Relaxed surfaces of SrPdIn (Pnma)

Miller indices refer to the conventional cell with roughly a = 7.5 Å, b = 4.5 Å, c = 8.5 Å. A slab's termination, or an adsorbate's site, needn't be the most stable one. Unless it was free, the lattice is the bulk crystal's, which may come from another functional.

A (101) slab (8 In, 8 Pd and 8 Sr atoms), relaxed in PBEsol:
24
Lattice="4.4878 0 0 0 11.3911 0 0 0 25.06" pbc="T T F"
Sr 3.366 10.777 7.658
Sr 1.122 5.377 7.958
Pd 1.122 8.513 8.024
In 3.366 2.793 8.52
Pd 1.122 1.269 9.103
In 3.366 7.692 9.211
Pd 3.366 5.062 10.146
In 1.122 10.079 10.194
In 1.122 3.501 10.871
Sr 3.366 0.997 11.36
Pd 3.366 9.184 11.634
Sr 1.122 6.977 11.683
Pd 1.122 2.207 13.426
Sr 3.366 4.414 13.377
Sr 1.122 10.394 13.7
In 3.366 7.89 14.189
In 3.366 1.312 14.866
Pd 1.122 6.329 14.914
In 1.122 3.699 15.849
Pd 3.366 10.122 15.957
In 1.122 8.599 16.54
Pd 3.366 2.879 17.036
Sr 3.366 6.015 17.102
Sr 1.122 0.614 17.402

A (112) slab (16 In, 16 Pd and 16 Sr atoms), relaxed in PBEsol:
48
Lattice="8.7928 0 0 -4.2116 11.4961 0 0 0 25.5142" pbc="T T F"
In 0.981 7.784 7.822
Sr 4.871 4.744 7.988
Pd -0.726 5.722 8.143
Pd 2.602 2.733 8.161
Sr 3.206 10.28 8.211
In 2.027 0.089 8.377
In 4.907 1.321 8.565
Sr -0.517 2.625 8.628
Sr -2.306 8.194 8.802
Pd 0.124 10.157 9.041
In 1.722 5.081 9.191
Pd 3.346 7.347 9.206
Pd 0.265 0.159 10.598
Pd 5.803 3.037 10.682
In -1.428 5.329 10.651
Sr 2.657 2.217 11.01
Sr 0.955 7.803 11.159
In 4.232 8.998 11.245
In -1.522 10.324 11.354
Sr 1.727 11.485 11.513
Sr 4.157 5.59 11.757
Pd 1.001 4.782 11.945
Pd -2.235 7.66 11.972
In -0.606 2.467 12.064
In 5.188 2.716 13.45
Pd 2.605 9.018 13.543
Pd 3.581 0.401 13.569
Sr -3.788 11.088 13.757
Sr -1.357 5.193 14.001
In 1.891 6.354 14.16
In 4.93 7.681 14.269
Sr -0.586 8.875 14.356
Sr 1.924 2.966 14.504
Pd 7.571 2.145 14.832
Pd 4.316 5.024 14.916
In 1.797 11.349 14.863
In 2.859 0.102 16.323
Pd -2.977 9.331 16.309
Pd 0.245 6.521 16.473
Sr 2.676 8.484 16.712
Sr 5.098 2.558 16.886
In -0.326 3.861 16.949
In 2.555 5.094 17.137
Sr 5.956 6.398 17.303
Pd 1.979 2.449 17.353
Pd 1.095 10.956 17.371
Sr 8.503 0.438 17.526
In -0.611 8.894 17.693

A (210) slab (16 In, 16 Pd and 16 Sr atoms), relaxed in PBEsol:
48
Lattice="8.5197 0 0 0 11.736 0 0 0 25.8365" pbc="T T F"
Sr 2.725 3.091 7.966
Sr 1.535 8.959 7.966
Pd 1.148 0.515 8.095
Pd 3.112 6.383 8.095
In 0.516 5.684 8.504
In 3.744 11.552 8.504
In 7.907 2.547 8.697
In 4.873 8.415 8.697
Sr 5.791 5.176 9.073
Sr 6.988 11.044 9.073
Pd 5.292 1.934 9.439
Pd 7.488 7.802 9.439
Pd 1.073 3.89 10.568
Pd 3.187 9.758 10.568
Sr 1.515 0.704 10.985
Sr 2.745 6.572 10.985
In 3.726 3.264 11.315
In 0.534 9.132 11.315
In 4.816 0.143 11.573
In 7.963 6.011 11.573
Sr 6.973 2.737 12.052
Sr 5.807 8.605 12.052
Pd 5.288 5.369 12.334
Pd 7.492 11.237 12.334
Pd 3.232 1.496 13.503
Pd 1.028 7.364 13.503
Sr 1.547 4.128 13.785
Sr 2.713 9.996 13.785
In 0.556 0.853 14.264
In 3.704 6.721 14.264
In 4.794 3.601 14.522
In 7.986 9.469 14.522
Sr 5.775 0.292 14.852
Sr 7.004 6.16 14.852
Pd 7.446 2.974 15.268
Pd 5.333 8.842 15.268
Pd 3.228 4.93 16.398
Pd 1.032 10.798 16.398
Sr 2.728 1.688 16.764
Sr 1.531 7.556 16.764
In 0.613 4.317 17.14
In 3.647 10.186 17.14
In 8.004 1.18 17.333
In 4.776 7.048 17.333
Pd 5.408 0.481 17.741
Pd 7.371 6.349 17.741
Sr 5.795 3.774 17.87
Sr 6.985 9.642 17.87

A (211) slab (16 In, 16 Pd and 16 Sr atoms), relaxed in PBEsol:
48
Lattice="9.6294 0 0 -4.1831 10.9652 0 0 0 25.7964" pbc="T T F"
In 7.938 0.95 8.042
Sr 5.731 9.124 8.327
Sr 3.038 3.383 8.61
Sr -0.899 4.17 8.733
Pd 1.392 6.245 8.683
In -0.993 7.578 8.738
Pd 6.345 6.113 8.839
In -1.06 10.901 8.852
Pd 5.5 1.458 9.122
Sr 1.846 9.253 9.129
Pd 0.713 1.241 9.246
In 3.842 6.486 9.825
In 5.873 3.886 10.434
Pd -0.604 9.169 11.065
Pd 4.172 8.879 11.229
Sr 7.736 1.124 11.313
In -3.106 10.46 11.398
In 1.013 2.828 11.481
Sr 0.803 6.273 11.538
Pd 3.366 4.397 11.624
Sr 6.705 7.001 11.606
Sr 4.005 1.217 11.886
Pd -1.416 4.119 12.093
In 1.741 9.358 12.64
In 3.705 6.821 13.156
Pd 1.416 1.095 13.703
Sr 5.625 3.997 13.91
Pd 6.263 0.816 14.172
Sr -1.258 9.178 14.19
In 8.617 2.386 14.315
Sr 4.644 9.907 14.259
In -1.077 5.72 14.398
Sr 1.893 4.09 14.483
Pd 1.275 7.3 14.568
Pd 6.05 7.01 14.731
In 3.756 1.328 15.362
In 1.605 9.693 15.971
Pd -0.713 3.973 16.55
Pd 4.13 3.756 16.674
Sr 3.6 6.926 16.667
In 6.506 5.278 16.945
Pd -0.899 10.066 16.957
Sr 0.899 1.044 17.064
In -3.191 8.601 17.058
Pd 4.055 9.934 17.113
Sr 6.592 1.831 17.187
Sr -0.284 7.055 17.47
In 1.692 4.264 17.755

A (212) slab (20 In, 20 Pd and 20 Sr atoms), relaxed in PBEsol:
60
Lattice="11.3911 0 0 5.019 10.6087 0 0 0 27.1615" pbc="T T F"
Sr 11.916 1.75 7.747
Pd 15.248 9.704 8.072
Sr 4.011 6.647 8.343
In 8.515 1.109 8.5
In 6.422 9.143 8.6
In 3.624 0.797 8.915
Sr 6.047 3.361 9.049
Pd 7.025 6.497 8.996
Pd 2.953 3.404 9.142
In 12.927 8.766 9.259
Pd 6.23 0.292 9.821
Sr 9.424 8.247 9.775
Sr 12.035 5.344 10.044
Pd 10.11 2.739 10.094
In 8.556 4.974 10.669
Sr 15.474 10.334 10.944
In 1.348 2.183 11.006
Pd 7.272 10.131 11.116
Pd 14.227 7.326 11.334
In 3.73 4.667 11.378
In 7.849 1.799 11.594
Sr 6.014 7.175 11.634
Sr 4.423 1.423 12.246
Pd 6.355 4.078 12.198
Pd 10.094 6.529 12.414
Sr 11.964 9.21 12.504
Sr 10.346 3.466 13.11
In 8.541 8.763 13.183
In 12.773 5.992 13.312
Pd 2.223 3.333 13.377
Pd 9.168 0.464 13.785
In 15.029 8.414 13.849
In 7.869 5.642 13.978
Sr 1.045 0.331 14.052
Sr 4.446 5.196 14.657
Pd 6.316 7.876 14.748
Sr 6.968 2.374 14.916
Pd 10.055 10.328 14.964
Sr 10.396 7.231 15.527
In 3.542 1.998 15.567
Pd 13.574 7.08 15.827
In 12.681 9.739 15.784
Pd 9.138 4.275 16.046
In 10.043 1.614 16.155
Sr 12.328 4.072 16.217
In 7.854 9.432 16.492
Pd 1.282 1.058 17.068
Sr 4.375 9.061 17.118
Pd 5.161 3.505 17.341
Sr 6.986 6.159 17.387
In 3.483 5.639 17.902
Pd 8.438 0.393 18.019
Sr 5.344 0.436 18.113
In 7.767 3 18.246
Pd 9.385 7.908 18.165
In 9.988 5.262 18.561
In 2.876 2.688 18.662
Sr 12.399 7.759 18.819
Pd 12.553 4.702 19.089
Sr 10.866 2.047 19.414

A (013) slab (20 In, 20 Pd and 20 Sr atoms), relaxed in PBEsol:
60
Lattice="7.5612 0 0 0 15.9327 0 0 0 26.0277" pbc="T T F"
Sr 3.614 6.895 7.673
Sr 0.167 14.861 7.673
In 0.972 4.533 8.09
In 2.808 12.499 8.09
Pd 1.494 1.854 8.158
Pd 2.287 9.82 8.158
In 6.401 2.204 8.306
In 4.941 10.171 8.306
Sr 7.384 7.692 8.641
Sr 3.958 15.658 8.641
Pd 5.911 4.935 8.731
Pd 5.431 12.901 8.731
Sr 3.549 3.289 9.988
Sr 0.232 11.255 9.988
Pd 2.096 6.055 10.258
Pd 1.685 14.022 10.258
In 1.06 0.809 10.544
In 2.721 8.775 10.544
In 4.873 6.389 10.782
In 6.469 14.355 10.782
Pd 5.819 1.133 10.908
Pd 5.523 9.099 10.908
Sr 7.306 3.912 11.192
Sr 4.036 11.879 11.192
Sr 0.248 7.423 12.474
Sr 3.533 15.39 12.474
Pd 2.128 2.252 12.712
Pd 1.652 10.218 12.712
In 2.711 5.011 12.852
In 1.069 12.977 12.852
In 4.85 2.574 13.176
In 6.492 10.54 13.176
Pd 5.433 5.333 13.316
Pd 5.909 13.299 13.316
Sr 7.313 0.161 13.553
Sr 4.029 8.128 13.553
Sr 0.255 3.672 14.835
Sr 3.525 11.639 14.835
Pd 1.742 6.452 15.119
Pd 2.039 14.418 15.119
In 2.688 1.196 15.245
In 1.093 9.162 15.245
In 6.502 6.776 15.484
In 4.84 14.742 15.484
Pd 5.465 1.529 15.77
Pd 5.877 9.496 15.77
Sr 4.013 4.296 16.039
Sr 7.329 12.262 16.039
Pd 1.651 2.65 17.296
Pd 2.13 10.616 17.296
Sr 3.603 7.859 17.387
Sr 0.177 15.825 17.387
In 1.16 5.38 17.722
In 2.62 13.347 17.722
In 6.589 3.052 17.938
Pd 6.067 5.731 17.869
In 4.753 11.018 17.938
Pd 5.274 13.697 17.869
Sr 3.948 0.69 18.355
Sr 7.394 8.656 18.355

A (011) slab (12 In, 12 Pd and 12 Sr atoms), relaxed in PBEsol:
36
Lattice="7.5612 0 0 0 9.6294 0 0 0 26.7446" pbc="T T F"
Sr 4.124 4.092 7.825
Sr 7.218 8.907 7.825
In 2.707 1.009 8.749
In 1.074 5.823 8.749
Pd 5.393 1.525 9.091
Pd 5.949 6.34 9.091
Pd 1.783 3.393 9.826
Pd 1.997 8.207 9.826
In 6.59 3.819 10.051
In 4.752 8.633 10.051
Sr 0.189 0.859 11.15
Sr 3.592 5.674 11.15
Sr 4.041 1.964 11.7
Sr 7.301 6.779 11.7
In 1.123 3.764 12.575
In 2.657 8.578 12.575
Pd 5.934 4.166 12.86
Pd 5.408 8.98 12.86
Pd 1.628 1.281 13.885
Pd 2.153 6.095 13.885
In 6.438 1.683 14.17
In 4.904 6.497 14.17
Sr 3.52 3.482 15.045
Sr 0.26 8.297 15.045
Sr 7.372 4.587 15.595
Sr 3.969 9.402 15.595
In 0.971 1.628 16.693
In 2.809 6.442 16.693
Pd 5.778 2.054 16.918
Pd 5.564 6.868 16.918
Pd 2.168 3.921 17.653
Pd 1.612 8.736 17.653
In 4.854 4.438 17.996
In 6.488 9.252 17.996
Sr 3.437 1.354 18.919
Sr 0.343 6.169 18.919

A (010) slab (12 In, 12 Pd and 12 Sr atoms), relaxed in PBEsol:
36
Lattice="7.5612 0 0 0 8.5197 0 0 0 26.6196" pbc="T T F"
Sr 0.324 1.358 7.677
Sr 4.104 2.902 7.677
In 1.054 4.871 7.721
In 4.835 7.908 7.721
Pd 5.952 5.431 7.913
Pd 2.171 7.348 7.913
Pd 5.52 1.101 9.848
Pd 1.739 3.159 9.848
In 2.748 0.553 9.935
In 6.529 3.707 9.935
Sr 3.577 5.747 10.01
Sr 7.358 7.032 10.01
Sr 0.248 1.542 12.189
Sr 4.029 2.718 12.189
In 1.116 4.797 12.151
Pd 5.902 5.289 12.208
Pd 2.121 7.49 12.208
In 4.897 7.982 12.151
Pd 5.44 1.029 14.411
Pd 1.66 3.231 14.411
Sr 3.533 5.802 14.43
Sr 7.313 6.978 14.43
In 2.665 0.537 14.468
In 6.445 3.722 14.468
Sr 0.203 1.488 16.609
Sr 3.984 2.772 16.609
In 1.033 4.812 16.684
In 4.813 7.967 16.684
Pd 5.822 5.361 16.771
Pd 2.042 7.419 16.771
Pd 5.39 1.171 18.706
Pd 1.61 3.088 18.706
In 2.726 0.611 18.898
In 6.507 3.648 18.898
Sr 3.457 5.618 18.943
Sr 7.237 7.162 18.943

A (110) slab (12 In, 12 Pd and 12 Sr atoms), relaxed in PBEsol:
36
Lattice="8.5197 0 0 0 8.7928 0 0 0 27.1891" pbc="T T F"
Pd 1.158 1.281 8.184
In 3.651 0.285 8.398
Sr 7.079 8.523 8.596
Sr 2.762 3.668 8.779
In 7.909 2.956 9.325
Pd 5.334 2.032 9.828
Pd 3.103 6.786 9.781
In 0.516 5.892 10.065
Sr 5.76 5.201 10.604
Sr 1.47 0.362 10.939
In 4.841 8.426 11.26
Pd 1.099 3.542 11.518
Pd 7.478 7.552 11.699
In 3.713 2.668 11.998
Sr 6.96 1.917 12.555
Sr 2.732 5.931 12.75
In 7.996 5.19 13.149
Pd 3.245 0.276 13.514
Pd 5.275 4.305 13.675
In 0.523 8.184 14.04
Sr 5.788 7.443 14.439
Sr 1.56 2.664 14.634
In 4.807 1.913 15.191
Pd 1.042 5.822 15.49
Pd 7.421 1.04 15.671
In 3.679 4.948 15.929
Sr 7.049 4.219 16.25
Sr 2.759 8.173 16.585
In 8.003 7.482 17.125
Pd 3.186 2.549 17.361
Pd 5.417 6.588 17.408
In 0.611 1.625 17.864
Sr 5.758 0.913 18.41
Sr 1.44 4.851 18.593
In 4.869 4.297 18.791
Pd 7.362 3.3 19.005

A (113) slab (20 In, 20 Pd and 20 Sr atoms), relaxed in PBEsol with the first 23 atoms held:
60
Lattice="8.7928 0 0 -1.921 14.3746 0 0 0 26.8966" pbc="T T F"
In 1.695 6.227 12.016
Sr 3.26 11.624 12.111
Pd 3.35 8.482 12.335
Sr 6.511 9.348 12.275
Pd 0.27 1.124 12.46
In 6.507 12.757 12.5
Pd 0.099 11.309 12.921
In 0.735 14.051 12.881
Pd 5.812 3.951 13.046
Sr 2.651 3.085 13.106
Sr 5.902 0.81 13.269
In 7.467 6.206 13.365
In 8.197 3.119 14.303
Sr 0.97 8.515 14.399
Pd 1.06 5.374 14.622
Sr 4.221 6.24 14.562
Pd 4.852 12.391 14.747
In 4.216 9.649 14.787
Pd 6.601 8.201 15.208
In 7.237 10.943 15.168
Pd 3.522 0.843 15.333
Sr -1.561 14.351 15.393
Sr 1.69 12.076 15.556
Sr 4.088 1.23 7.761
In 4.167 4.615 7.945
Pd 4.776 7.249 8.178
In 7.087 5.842 8.369
Sr 7.127 9.271 8.435
Pd 6.376 3.211 8.537
Sr 1.686 6.915 8.6
Pd 1.565 10.182 8.736
In 3.278 12.307 8.808
Sr 7.473 0.325 9.71
In 3.97 9.341 9.676
Sr -0.009 12.439 9.96
Pd 5.612 11.556 10.149
Pd 2.573 4.236 10.209
In 1.936 1.489 10.252
Pd 2.408 14.373 10.542
In 4.924 2.75 10.699
Pd -0.694 7.047 10.715
Sr 8.267 3.885 10.897
Sr 4.907 6.188 10.922
In 0.915 9.273 11.127
In 5.078 3.105 15.622
In 5.937 -0.001 16.501
Pd 7.444 2.256 16.708
Sr 7.378 5.417 16.703
Sr 1.839 3.216 16.967
In 2.011 6.629 17.098
Pd 2.621 9.339 17.083
Pd 4.307 5.086 17.327
In 4.89 7.824 17.499
Pd -0.602 12.056 17.457
Sr -0.518 9.016 17.838
Sr 5.062 11.394 17.819
In 2.715 0.04 17.961
In 1.686 11.33 18.784
Pd 3.127 13.549 18.841
Sr 5.298 2.307 18.885

A (113) slab (20 In, 20 Pd and 20 Sr atoms), relaxed in PBEsol with the first 24 atoms held:
60
Lattice="8.7928 0 0 -1.921 14.3746 0 0 0 26.7114" pbc="T T F"
In 5.907 0.011 11.831
Sr 7.472 5.407 11.926
Pd 7.562 2.265 12.149
Sr 1.93 3.131 12.089
In 1.925 6.54 12.315
Pd 2.561 9.282 12.275
Pd 4.311 5.092 12.735
In 4.946 7.834 12.696
Sr 4.942 11.243 12.921
Pd -0.69 12.109 12.861
Sr -0.6 8.967 13.084
In 0.965 14.364 13.179
In 1.695 11.277 14.118
Sr 5.181 2.299 14.214
Sr 8.432 0.023 14.377
Pd 3.35 13.531 14.437
In -0.365 3.432 14.602
Pd 0.27 6.174 14.562
Pd 2.02 1.984 15.023
In 2.656 4.726 14.983
Pd 5.812 9.001 15.148
Sr 2.651 8.135 15.208
Sr 5.902 5.859 15.371
In -1.326 11.256 15.467
In 6.411 12.712 7.859
Pd 0.187 1.003 7.978
Sr 2.529 3.065 8.237
In 0.634 14.073 8.203
Sr 5.897 0.712 8.415
Pd -0.071 11.521 8.422
Pd 5.76 3.94 8.563
In 7.451 6.045 8.689
In 8.189 3.09 9.496
Sr 0.868 8.512 9.489
Sr 4.17 6.245 9.76
Pd 1.03 5.341 9.955
In 4.308 9.667 9.991
Pd 4.834 12.393 10.068
Pd 6.594 8.115 10.393
In 7.18 10.846 10.46
Pd 3.529 0.847 10.557
Sr 1.759 12.037 10.738
Sr -1.579 14.304 10.725
In 5.125 3.063 10.956
In -0.557 8.168 16.321
Sr 0.92 13.59 16.552
Pd 1.039 10.373 16.662
Sr 4.165 11.381 16.742
In 6.23 0.436 16.927
Pd 6.777 3.16 16.914
Pd 6.616 13.252 17.118
In 0.303 1.591 17.31
Pd 3.521 5.984 17.354
Sr 0.377 5.015 17.579
Sr 3.706 2.899 17.684
In 5.174 8.237 17.802
In 5.896 5.305 18.629
Sr -1.309 10.592 18.724
Pd 7.603 7.407 18.758
Sr 1.972 8.273 18.913
